Relaxed structures from a DFT study of interstitial N at the coherent twin boundary on (111) in Ru (Fm-3m)

They can include metastable forms and reference structures, such as a clean host or a free molecule. Learned potentials proposed many of the starting structures, and made any amorphous part.

A guest at one site (NRu192), relaxed in r2SCAN:
193
Lattice="8.0305 -4.6364 0 0 9.2729 0 0 0 34.8831" pbc="T T T"
Ru 4.015 -2.319 0.024
Ru 6.692 -2.319 0.026
Ru 2.677 -0.001 0.026
Ru 5.354 -0.001 0.024
Ru 1.338 2.319 0.026
Ru 4.015 2.318 0.026
Ru 6.691 2.318 0.024
Ru 0 4.636 0.024
Ru 2.676 4.636 0.024
Ru 5.353 4.636 0.024
Ru 8.03 4.636 0.026
Ru 1.338 6.954 0.026
Ru 5.352 -3.09 2.21
Ru 4.012 -0.772 2.205
Ru 6.69 -0.772 2.21
Ru -0.001 1.545 2.213
Ru 2.677 1.545 2.213
Ru 5.355 1.546 2.21
Ru 1.338 3.86 2.205
Ru 4.017 3.864 2.21
Ru 6.694 3.865 2.205
Ru 0 6.179 2.21
Ru 2.676 6.179 2.21
Ru 1.338 8.499 2.213
Ru 6.692 -3.861 4.379
Ru 5.353 -1.546 4.378
Ru 8.028 -1.547 4.379
Ru 1.338 0.772 4.377
Ru 4.015 0.775 4.379
Ru 6.692 0.772 4.377
Ru 2.679 3.089 4.379
Ru 5.354 3.091 4.378
Ru 1.338 5.408 4.378
Ru 4.015 5.409 4.377
Ru 0.002 7.725 4.379
Ru 2.674 7.725 4.379
Ru 4.024 -2.32 6.601
Ru 6.685 -2.315 6.569
Ru 2.693 -0.01 6.581
Ru 5.359 -0.007 6.601
Ru 1.338 2.337 6.581
Ru 4.021 2.321 6.569
Ru 6.683 2.316 6.601
Ru 0.003 4.644 6.601
Ru 2.673 4.644 6.601
Ru 5.348 4.629 6.601
Ru 8.013 4.626 6.581
Ru 1.338 6.947 6.569
Ru 7.98 -3.062 8.704
Ru 4.028 -0.781 8.735
Ru 2.727 1.574 8.704
Ru 1.338 3.879 8.735
Ru 6.678 3.856 8.735
Ru 1.338 8.441 8.704
Ru 5.365 -3.089 8.754
Ru 6.695 -0.785 8.754
Ru 5.342 1.548 8.754
Ru 4.012 3.852 8.754
Ru 0.008 6.19 8.754
Ru 2.668 6.19 8.754
N 1.338 0.772 9.996
Ru 4.016 -2.314 10.883
Ru 6.646 -2.292 10.933
Ru 5.35 -0.004 10.883
Ru 4.061 2.344 10.933
Ru 6.691 2.322 10.883
Ru 0.004 4.635 10.883
Ru 2.672 4.635 10.883
Ru 5.357 4.633 10.883
Ru 1.338 6.901 10.933
Ru 2.783 -0.062 11.02
Ru 1.338 2.44 11.02
Ru 7.924 4.575 11.02
Ru 6.692 -3.848 13.134
Ru 5.369 -1.555 13.143
Ru 8.016 -1.554 13.134
Ru 4.015 0.789 13.134
Ru 6.692 0.772 13.15
Ru 2.691 3.082 13.134
Ru 5.338 3.081 13.143
Ru 1.338 5.427 13.143
Ru 4.015 5.409 13.15
Ru 0.014 7.719 13.134
Ru 2.662 7.719 13.134
Ru 1.338 0.772 13.191
Ru 8.026 -3.089 15.313
Ru 4.013 -0.772 15.314
Ru 6.68 -0.765 15.312
Ru 2.681 1.547 15.313
Ru 8.029 1.53 15.312
Ru 5.367 1.551 15.312
Ru 1.338 3.861 15.314
Ru 4.027 3.872 15.312
Ru 6.693 3.864 15.314
Ru 2.678 6.167 15.312
Ru 5.34 6.188 15.312
Ru 1.338 8.495 15.313
Ru 4.016 -2.317 17.495
Ru 6.692 -2.319 17.502
Ru 2.677 -0.001 17.496
Ru 5.353 -0.002 17.495
Ru 1.338 2.319 17.496
Ru 4.015 2.318 17.502
Ru 6.691 2.319 17.495
Ru 0.001 4.636 17.495
Ru 2.675 4.636 17.495
Ru 5.354 4.635 17.495
Ru 8.029 4.635 17.496
Ru 1.338 6.954 17.502
Ru 6.692 -3.864 19.683
Ru 5.352 -1.545 19.684
Ru 1.338 0.772 19.683
Ru 4.015 0.773 19.683
Ru 6.692 0.772 19.688
Ru -0.001 3.09 19.683
Ru 2.677 3.09 19.683
Ru 5.355 3.091 19.684
Ru 1.338 5.407 19.684
Ru 4.015 5.409 19.688
Ru 0 7.727 19.683
Ru 2.676 7.727 19.683
Ru 5.354 -3.091 21.846
Ru 1.338 -0.773 21.849
Ru 4.015 -0.773 21.848
Ru 6.692 -0.773 21.846
Ru 0 1.545 21.849
Ru 2.676 1.545 21.849
Ru 5.353 1.545 21.846
Ru 1.338 3.863 21.848
Ru 4.015 3.863 21.846
Ru 6.692 3.863 21.848
Ru 0 6.182 21.846
Ru 2.676 6.182 21.846
Ru 4.015 -2.319 24.069
Ru 6.692 -2.319 24.069
Ru 0 0 24.068
Ru 2.677 0 24.068
Ru 5.353 0 24.069
Ru 1.338 2.318 24.068
Ru 4.015 2.318 24.069
Ru 6.692 2.318 24.069
Ru 0 4.636 24.069
Ru 2.677 4.636 24.069
Ru 5.354 4.636 24.069
Ru 1.338 6.955 24.069
Ru 6.692 -3.864 26.203
Ru 2.677 -1.546 26.203
Ru 5.353 -1.546 26.202
Ru 1.338 0.772 26.203
Ru 4.015 0.772 26.203
Ru 6.692 0.772 26.202
Ru 0 3.091 26.203
Ru 2.677 3.091 26.203
Ru 5.354 3.091 26.202
Ru 1.338 5.408 26.202
Ru 4.015 5.409 26.202
Ru 0 7.727 26.203
Ru 4.015 -2.319 28.337
Ru 6.692 -2.319 28.337
Ru 0 0 28.336
Ru 2.677 0 28.336
Ru 5.353 0 28.337
Ru 1.338 2.318 28.336
Ru 4.015 2.318 28.337
Ru 6.692 2.318 28.337
Ru 0 4.636 28.337
Ru 2.677 4.636 28.337
Ru 5.354 4.636 28.337
Ru 1.338 6.954 28.337
Ru 1.338 -0.773 30.558
Ru 4.015 -0.773 30.558
Ru 6.692 -0.773 30.558
Ru 0 1.545 30.558
Ru 2.676 1.545 30.558
Ru 5.354 1.545 30.558
Ru 1.338 3.864 30.558
Ru 4.015 3.864 30.558
Ru 6.692 3.863 30.558
Ru -0.001 6.182 30.558
Ru 2.677 6.182 30.558
Ru 5.353 6.181 30.558
Ru 6.693 -3.864 32.721
Ru 2.676 -1.545 32.721
Ru 5.354 -1.546 32.721
Ru 1.338 0.772 32.719
Ru 4.014 0.773 32.721
Ru 6.692 0.772 32.72
Ru 0 3.089 32.721
Ru 2.676 3.089 32.721
Ru 5.353 3.09 32.721
Ru 1.338 5.409 32.721
Ru 4.015 5.409 32.72
Ru 0.001 7.728 32.721

A guest at one site (NRu192), relaxed in r2SCAN:
193
Lattice="8.0305 -4.6364 0 0 9.2729 0 0 0 34.8831" pbc="T T T"
Ru 6.692 -2.319 0.033
Ru 0.001 0 0.032
Ru 2.676 0 0.032
Ru 5.355 0 0.032
Ru 8.029 0 0.032
Ru 1.338 2.317 0.032
Ru 4.015 2.318 0.033
Ru 6.692 2.316 0.032
Ru 2.678 4.637 0.032
Ru 5.352 4.636 0.032
Ru 1.338 6.954 0.033
Ru 4.015 6.953 0.032
Ru 5.356 -3.091 2.216
Ru 8.028 -3.09 2.218
Ru 4.015 -0.773 2.223
Ru 6.692 -0.776 2.216
Ru 2.679 1.546 2.218
Ru 5.351 1.546 2.216
Ru 1.338 3.863 2.223
Ru 4.015 3.86 2.216
Ru 6.692 3.863 2.223
Ru 0.002 6.183 2.216
Ru 2.675 6.183 2.216
Ru 1.338 8.497 2.218
Ru 2.678 -1.545 4.382
Ru 5.349 -1.543 4.378
Ru 1.338 0.772 4.385
Ru 4.015 0.77 4.382
Ru 6.692 0.772 4.381
Ru 0.002 3.091 4.382
Ru 2.675 3.091 4.382
Ru 5.358 3.093 4.378
Ru 8.029 3.092 4.382
Ru 1.338 5.403 4.378
Ru 4.015 5.409 4.381
Ru 6.692 5.406 4.382
Ru 6.694 -2.32 6.622
Ru 0.004 0.002 6.596
Ru 2.672 0.002 6.596
Ru 5.365 0.002 6.594
Ru 8.022 0.008 6.594
Ru 1.338 2.312 6.596
Ru 4.013 2.316 6.622
Ru 6.689 2.306 6.594
Ru 2.685 4.644 6.594
Ru 5.342 4.639 6.594
Ru 4.018 6.943 6.594
Ru 1.338 6.957 6.622
Ru 8.027 -3.09 8.73
Ru 4.037 -0.786 8.721
Ru 6.7 -0.773 8.745
Ru 2.68 1.547 8.73
Ru 5.349 1.538 8.745
Ru 8.026 1.552 8.745
Ru 1.338 3.888 8.721
Ru 4.007 3.863 8.745
Ru 6.67 3.85 8.721
Ru 2.681 6.188 8.745
Ru 5.358 6.174 8.745
Ru 1.338 8.496 8.73
Ru 2.859 -0.106 10.841
Ru 1.338 2.528 10.841
Ru 7.848 4.531 10.841
Ru 4.047 -2.315 10.889
Ru 6.679 -2.312 10.906
Ru 5.366 -0.031 10.889
Ru 4.028 2.325 10.906
Ru 6.659 2.322 10.889
Ru 5.341 4.606 10.889
Ru 0.019 4.662 10.889
Ru 2.657 4.662 10.889
Ru 1.338 6.94 10.906
N 1.338 0.772 11.499
Ru 6.666 -3.85 13.144
Ru 5.361 -1.551 13.127
Ru 8.005 -1.531 13.144
Ru 4.041 0.787 13.144
Ru 6.692 0.772 13.14
Ru 2.702 3.105 13.144
Ru 5.346 3.086 13.127
Ru 1.338 5.418 13.127
Ru 4.015 5.409 13.14
Ru 0 7.697 13.144
Ru 2.677 7.697 13.144
Ru 1.338 0.772 13.366
Ru 5.353 -3.084 15.307
Ru 8.007 -3.078 15.339
Ru 4.012 -0.771 15.312
Ru 6.685 -0.776 15.307
Ru 2.7 1.558 15.339
Ru 5.354 1.552 15.307
Ru 1.338 3.859 15.312
Ru 4.022 3.86 15.307
Ru 6.695 3.865 15.312
Ru 0.006 6.177 15.307
Ru 2.671 6.177 15.307
Ru 1.338 8.473 15.339
Ru 6.681 -2.312 17.521
Ru 2.681 -0.003 17.512
Ru 5.352 0.004 17.502
Ru 8.027 -0.004 17.502
Ru 1.338 2.322 17.512
Ru 4.026 2.324 17.521
Ru 6.696 2.317 17.502
Ru 2.68 4.633 17.502
Ru 5.355 4.64 17.502
Ru 8.026 4.634 17.512
Ru 1.338 6.941 17.521
Ru 4.011 6.953 17.502
Ru 6.692 -3.864 19.694
Ru 5.353 -1.546 19.691
Ru 1.338 0.772 19.693
Ru 4.015 0.772 19.694
Ru 6.692 0.772 19.691
Ru 0 3.09 19.694
Ru 2.677 3.09 19.694
Ru 5.354 3.091 19.691
Ru 1.338 5.408 19.691
Ru 4.015 5.409 19.691
Ru 0 7.727 19.694
Ru 2.676 7.727 19.694
Ru 1.338 -0.773 21.856
Ru 4.014 -0.772 21.858
Ru 6.691 -0.772 21.855
Ru 0 1.545 21.856
Ru 2.677 1.545 21.856
Ru 5.355 1.545 21.855
Ru 8.03 1.544 21.855
Ru 1.338 3.861 21.858
Ru 4.016 3.864 21.855
Ru 6.693 3.864 21.858
Ru 2.677 6.18 21.855
Ru 5.352 6.181 21.855
Ru 4.015 -2.319 24.077
Ru 6.692 -2.319 24.077
Ru 2.677 -0.001 24.079
Ru 5.354 -0.001 24.077
Ru 1.338 2.318 24.079
Ru 4.015 2.318 24.077
Ru 6.692 2.317 24.077
Ru 0 4.636 24.077
Ru 2.677 4.636 24.077
Ru 5.353 4.636 24.077
Ru 1.338 6.954 24.077
Ru 0 9.272 24.079
Ru 2.677 -1.546 26.21
Ru 5.353 -1.546 26.211
Ru 1.338 0.772 26.211
Ru 4.015 0.772 26.21
Ru 6.692 0.772 26.211
Ru 0 3.091 26.21
Ru 2.677 3.091 26.21
Ru 5.354 3.09 26.211
Ru 1.338 5.408 26.211
Ru 4.015 5.409 26.211
Ru 6.692 5.408 26.21
Ru 0 7.727 26.21
Ru 6.692 -2.319 28.344
Ru 0 -0.001 28.345
Ru 2.677 -0.001 28.345
Ru 5.354 0 28.345
Ru 1.338 2.317 28.345
Ru 4.015 2.318 28.344
Ru 6.692 2.317 28.345
Ru -0.001 4.636 28.345
Ru 2.677 4.636 28.345
Ru 5.353 4.636 28.345
Ru 1.338 6.954 28.344
Ru 4.015 6.954 28.345
Ru 5.354 -3.092 30.566
Ru 1.338 -0.773 30.566
Ru 4.015 -0.773 30.566
Ru 6.692 -0.774 30.566
Ru 0 1.545 30.566
Ru 2.676 1.545 30.566
Ru 5.353 1.545 30.566
Ru 1.338 3.863 30.566
Ru 4.015 3.863 30.566
Ru 6.692 3.863 30.566
Ru 0 6.182 30.566
Ru 2.676 6.182 30.566
Ru 2.677 -1.546 32.728
Ru 5.353 -1.546 32.728
Ru 1.338 0.772 32.728
Ru 4.015 0.771 32.728
Ru 6.692 0.772 32.728
Ru 0.001 3.091 32.728
Ru 2.676 3.091 32.728
Ru 5.354 3.09 32.728
Ru 8.03 3.091 32.728
Ru 1.338 5.408 32.728
Ru 4.015 5.409 32.728
Ru 6.692 5.408 32.728

A guest at one site (NRu192), relaxed in r2SCAN:
193
Lattice="8.0305 -4.6364 0 0 9.2729 0 0 0 34.8831" pbc="T T T"
Ru 6.692 -2.319 0.019
Ru 2.677 -0.001 0.02
Ru 5.354 -0.001 0.017
Ru 1.338 2.318 0.017
Ru 4.016 2.318 0.017
Ru 6.692 2.317 0.019
Ru 0 4.636 0.016
Ru 2.677 4.636 0.019
Ru 5.354 4.636 0.016
Ru 1.338 6.953 0.017
Ru 4.015 6.953 0.017
Ru -0.001 9.272 0.017
Ru 5.35 -3.09 2.202
Ru 8.026 -3.089 2.199
Ru 4.016 -0.774 2.203
Ru 6.688 -0.772 2.202
Ru 2.677 1.545 2.203
Ru 5.358 1.547 2.199
Ru 1.339 3.859 2.202
Ru 4.015 3.859 2.202
Ru 6.696 3.864 2.202
Ru 0.003 6.183 2.202
Ru 2.677 6.176 2.199
Ru 1.338 8.499 2.203
Ru 5.355 -1.547 4.363
Ru 8.022 -1.539 4.366
Ru 1.336 0.773 4.364
Ru 4.017 0.773 4.364
Ru 6.702 0.775 4.366
Ru 2.677 3.092 4.363
Ru 5.362 3.097 4.366
Ru 8.029 3.089 4.363
Ru 1.336 5.398 4.366
Ru 4.017 5.398 4.366
Ru 6.682 5.412 4.366
Ru 2.677 7.724 4.364
Ru 2.677 -0.001 6.514
Ru 8.011 -4.611 6.571
Ru 6.706 -2.327 6.591
Ru 5.373 0.025 6.571
Ru 1.306 2.321 6.571
Ru 4.047 2.321 6.571
Ru 6.678 2.309 6.591
Ru 0 4.636 6.601
Ru 5.354 4.636 6.601
Ru 2.677 4.652 6.591
Ru 1.351 6.924 6.571
Ru 4.002 6.924 6.571
Ru 4.121 -0.835 8.624
Ru 2.677 1.667 8.624
Ru 1.233 8.438 8.624
Ru 8.024 -3.088 8.752
Ru 6.694 -0.773 8.758
Ru 5.36 1.548 8.752
Ru 1.337 3.864 8.758
Ru 4.017 3.864 8.758
Ru 6.69 3.863 8.758
Ru -0.001 6.179 8.758
Ru 2.677 6.174 8.752
Ru 5.354 6.179 8.758
N 2.677 -0.001 9.476
Ru 6.693 -2.32 10.897
Ru 5.383 0.009 10.932
Ru 1.314 2.338 10.932
Ru 4.039 2.338 10.932
Ru 6.691 2.317 10.897
Ru 0 4.636 10.896
Ru 2.677 4.637 10.897
Ru 5.354 4.636 10.896
Ru 8.001 4.646 10.932
Ru 1.332 6.923 10.932
Ru 4.021 6.923 10.932
Ru 2.677 -0.001 11.31
Ru 6.699 -3.857 13.136
Ru 8.028 -1.556 13.136
Ru 5.355 -1.547 13.149
Ru 6.685 0.779 13.136
Ru 2.677 3.092 13.149
Ru 5.356 3.08 13.136
Ru 8.029 3.089 13.149
Ru 1.348 5.411 13.136
Ru 4.005 5.411 13.136
Ru 1.291 0.799 13.202
Ru 4.063 0.799 13.202
Ru 2.677 7.672 13.202
Ru 8.009 -3.08 15.343
Ru 4.02 -0.776 15.336
Ru 6.69 -0.765 15.315
Ru 2.677 1.55 15.336
Ru 5.375 1.557 15.343
Ru 1.332 3.857 15.315
Ru 4.021 3.857 15.315
Ru 6.694 3.871 15.315
Ru 0.008 6.179 15.315
Ru 2.677 6.157 15.343
Ru 5.345 6.179 15.315
Ru 1.333 8.496 15.336
Ru 8.029 -4.636 17.511
Ru 6.69 -2.318 17.505
Ru 2.677 -0.001 17.507
Ru 5.355 0.001 17.511
Ru 1.336 2.318 17.511
Ru 4.017 2.318 17.511
Ru 6.694 2.318 17.505
Ru 0 4.636 17.504
Ru 2.677 4.634 17.505
Ru 5.354 4.636 17.504
Ru 1.339 6.951 17.511
Ru 4.015 6.951 17.511
Ru 5.352 -1.545 19.695
Ru 8.029 -1.545 19.693
Ru 1.338 0.772 19.692
Ru 4.015 0.772 19.692
Ru 6.694 0.772 19.693
Ru 2.677 3.088 19.695
Ru 5.355 3.091 19.693
Ru 1.338 5.406 19.693
Ru 4.015 5.406 19.693
Ru 6.69 5.409 19.693
Ru 0.002 7.728 19.695
Ru 2.677 7.726 19.692
Ru 8.03 -3.091 21.853
Ru 1.339 -0.773 21.858
Ru 4.015 -0.773 21.858
Ru 6.692 -0.773 21.853
Ru 2.677 1.544 21.858
Ru 5.354 1.545 21.853
Ru 1.338 3.862 21.853
Ru 4.015 3.862 21.853
Ru 6.692 3.863 21.853
Ru 0 6.181 21.853
Ru 2.677 6.18 21.853
Ru 5.353 6.181 21.853
Ru 4.016 -2.319 24.073
Ru 6.692 -2.319 24.073
Ru 2.677 -0.001 24.072
Ru 5.354 -0.001 24.073
Ru 1.339 2.318 24.073
Ru 4.015 2.318 24.073
Ru 6.692 2.317 24.073
Ru 0 4.636 24.073
Ru 2.677 4.636 24.073
Ru 5.354 4.636 24.073
Ru 1.338 6.954 24.073
Ru 0 9.272 24.073
Ru 5.353 -1.546 26.205
Ru 1.338 0.772 26.205
Ru 4.016 0.772 26.205
Ru 6.692 0.772 26.205
Ru 0 3.09 26.205
Ru 2.677 3.09 26.205
Ru 5.354 3.09 26.205
Ru 1.338 5.408 26.205
Ru 4.015 5.408 26.205
Ru 6.692 5.408 26.205
Ru 0 7.727 26.205
Ru 2.677 7.726 26.205
Ru 4.016 -2.319 28.336
Ru 6.691 -2.319 28.337
Ru 2.677 -0.001 28.336
Ru 5.354 -0.001 28.336
Ru 1.339 2.318 28.336
Ru 4.015 2.318 28.336
Ru 6.693 2.318 28.337
Ru 0 4.636 28.338
Ru 2.677 4.634 28.337
Ru 5.354 4.636 28.338
Ru 1.338 6.954 28.336
Ru 0 9.271 28.336
Ru 4.015 -0.774 30.554
Ru 6.692 -0.774 30.556
Ru 0 1.544 30.556
Ru 2.677 1.545 30.554
Ru 5.353 1.544 30.556
Ru 1.338 3.863 30.556
Ru 4.015 3.863 30.556
Ru 6.692 3.863 30.556
Ru 0 6.181 30.556
Ru 2.677 6.181 30.556
Ru 5.354 6.181 30.556
Ru 1.338 8.499 30.554
Ru 6.693 -3.864 32.717
Ru 5.352 -1.546 32.716
Ru 1.338 0.772 32.716
Ru 4.015 0.772 32.716
Ru 6.691 0.772 32.717
Ru 0 3.089 32.717
Ru 2.677 3.089 32.716
Ru 5.354 3.089 32.717
Ru 1.339 5.409 32.717
Ru 4.015 5.409 32.717
Ru 0.001 7.727 32.716
Ru 2.677 7.726 32.716

A guest at one site (NRu192), relaxed in r2SCAN:
193
Lattice="8.0305 -4.6364 0 0 9.2729 0 0 0 34.8831" pbc="T T T"
Ru 6.684 -2.314 0.024
Ru 2.677 -0.003 0.025
Ru 5.355 -0.001 0.022
Ru 8.023 0.004 0.024
Ru 1.336 2.319 0.025
Ru 4.017 2.319 0.025
Ru 6.7 2.322 0.024
Ru 2.677 4.638 0.022
Ru 5.362 4.641 0.024
Ru 8.029 4.635 0.022
Ru 1.338 6.945 0.024
Ru 4.015 6.945 0.024
Ru 5.354 -3.091 2.217
Ru 1.353 -0.778 2.225
Ru 4.001 -0.778 2.225
Ru 6.702 -0.779 2.206
Ru 2.677 1.545 2.165
Ru 0.003 1.56 2.225
Ru 5.351 1.56 2.225
Ru 1.327 3.854 2.225
Ru 4.027 3.854 2.225
Ru 6.682 3.858 2.206
Ru 0 6.182 2.217
Ru 2.677 6.193 2.206
Ru 1.256 0.725 4.332
Ru 4.098 0.725 4.332
Ru 2.677 3.186 4.332
Ru 6.7 -3.863 4.401
Ru 5.349 -1.54 4.401
Ru 7.995 -1.525 4.38
Ru 6.685 0.773 4.401
Ru 5.389 3.111 4.38
Ru 1.341 5.402 4.401
Ru 4.012 5.402 4.401
Ru 0.005 7.733 4.401
Ru 2.677 7.686 4.38
N 2.677 1.545 5.492
Ru 4.003 -2.307 6.621
Ru 6.708 -2.314 6.621
Ru 5.389 -0.021 6.647
Ru 6.676 2.323 6.621
Ru 0.004 4.62 6.621
Ru 5.35 4.62 6.621
Ru 7.995 4.616 6.647
Ru 2.677 4.677 6.647
Ru 1.351 6.966 6.621
Ru 2.677 -0.101 6.681
Ru 1.251 2.368 6.681
Ru 4.102 2.368 6.681
Ru 5.354 -3.091 8.774
Ru 8.026 -3.095 8.772
Ru 4.021 -0.775 8.772
Ru 6.693 -0.773 8.785
Ru 2.677 1.545 8.811
Ru 5.358 1.541 8.772
Ru 1.34 3.869 8.772
Ru 4.014 3.869 8.772
Ru 6.692 3.863 8.785
Ru 0 6.182 8.774
Ru 2.677 6.182 8.785
Ru 1.333 8.498 8.772
Ru 4.016 -2.319 10.906
Ru 6.691 -2.319 10.906
Ru 2.677 0.003 10.924
Ru 5.358 -0.003 10.938
Ru 1.341 2.316 10.924
Ru 4.013 2.316 10.924
Ru 6.693 2.317 10.906
Ru 0 4.637 10.906
Ru 2.677 4.641 10.938
Ru 5.354 4.637 10.906
Ru 8.027 4.634 10.938
Ru 1.337 6.954 10.906
Ru 6.695 -3.864 13.137
Ru 5.353 -1.544 13.137
Ru 8.03 -1.545 13.141
Ru 1.337 0.772 13.137
Ru 4.016 0.772 13.137
Ru 6.69 0.772 13.137
Ru 2.677 3.092 13.137
Ru 5.355 3.091 13.141
Ru 1.34 5.407 13.137
Ru 4.014 5.407 13.137
Ru 0.001 7.729 13.137
Ru 2.677 7.726 13.141
Ru 5.354 -3.091 15.308
Ru 4.014 -0.775 15.302
Ru 6.691 -0.773 15.3
Ru -0.001 1.547 15.302
Ru 2.677 1.545 15.308
Ru 5.354 1.547 15.302
Ru 1.336 3.863 15.302
Ru 4.017 3.863 15.302
Ru 6.693 3.864 15.3
Ru 0 6.182 15.308
Ru 2.677 6.181 15.3
Ru 1.34 8.498 15.302
Ru 4.016 -2.319 17.49
Ru 6.692 -2.319 17.49
Ru 0 0 17.491
Ru 2.677 0.001 17.49
Ru 5.354 0 17.491
Ru 1.339 2.317 17.49
Ru 4.014 2.317 17.49
Ru 6.693 2.317 17.49
Ru 0 4.637 17.49
Ru 2.677 4.636 17.491
Ru 5.353 4.637 17.49
Ru 1.337 6.954 17.49
Ru 6.693 -3.864 19.678
Ru 2.677 -1.546 19.679
Ru 5.353 -1.545 19.678
Ru 1.338 0.772 19.678
Ru 4.016 0.772 19.678
Ru 6.691 0.772 19.678
Ru 0 3.091 19.679
Ru 2.677 3.091 19.678
Ru 5.354 3.091 19.679
Ru 1.339 5.408 19.678
Ru 4.015 5.408 19.678
Ru 0 7.728 19.678
Ru 5.354 -3.091 21.842
Ru 1.338 -0.773 21.842
Ru 4.015 -0.773 21.842
Ru 6.693 -0.773 21.842
Ru 0 1.545 21.842
Ru 2.677 1.545 21.842
Ru 5.354 1.545 21.842
Ru 1.338 3.863 21.842
Ru 4.015 3.863 21.842
Ru 6.692 3.863 21.842
Ru 0 6.182 21.842
Ru 2.677 6.182 21.842
Ru 4.016 -2.319 24.065
Ru 6.691 -2.319 24.065
Ru 0 0 24.064
Ru 2.677 0 24.064
Ru 5.354 0 24.064
Ru 1.339 2.318 24.064
Ru 4.015 2.318 24.064
Ru 6.693 2.318 24.065
Ru 0 4.637 24.065
Ru 2.677 4.636 24.064
Ru 5.354 4.637 24.065
Ru 1.338 6.954 24.065
Ru 6.692 -3.864 26.199
Ru 2.677 -1.546 26.199
Ru 5.354 -1.546 26.199
Ru 1.338 0.772 26.199
Ru 4.015 0.772 26.199
Ru 6.692 0.772 26.199
Ru 0 3.091 26.199
Ru 2.677 3.091 26.199
Ru 5.353 3.091 26.199
Ru 1.339 5.409 26.199
Ru 4.015 5.409 26.199
Ru 0 7.727 26.199
Ru 4.015 -2.319 28.335
Ru 6.692 -2.318 28.335
Ru 0 0 28.333
Ru 2.677 0 28.334
Ru 5.354 0 28.333
Ru 1.339 2.318 28.334
Ru 4.015 2.318 28.334
Ru 6.693 2.318 28.335
Ru 0 4.636 28.335
Ru 2.677 4.636 28.333
Ru 5.354 4.636 28.335
Ru 1.338 6.954 28.335
Ru 5.354 -3.091 30.553
Ru 1.338 -0.773 30.557
Ru 4.015 -0.773 30.557
Ru 6.691 -0.773 30.557
Ru 0 1.545 30.557
Ru 2.677 1.545 30.555
Ru 5.353 1.545 30.557
Ru 1.339 3.863 30.557
Ru 4.015 3.863 30.557
Ru 6.693 3.864 30.557
Ru 0 6.182 30.553
Ru 2.677 6.181 30.557
Ru 6.693 -3.864 32.722
Ru 5.354 -1.545 32.722
Ru 1.338 0.772 32.722
Ru 4.016 0.772 32.722
Ru 6.691 0.772 32.722
Ru -0.001 3.091 32.715
Ru 2.677 3.091 32.722
Ru 5.354 3.091 32.715
Ru 1.339 5.408 32.722
Ru 4.015 5.408 32.722
Ru 0 7.728 32.722
Ru 2.677 7.726 32.715
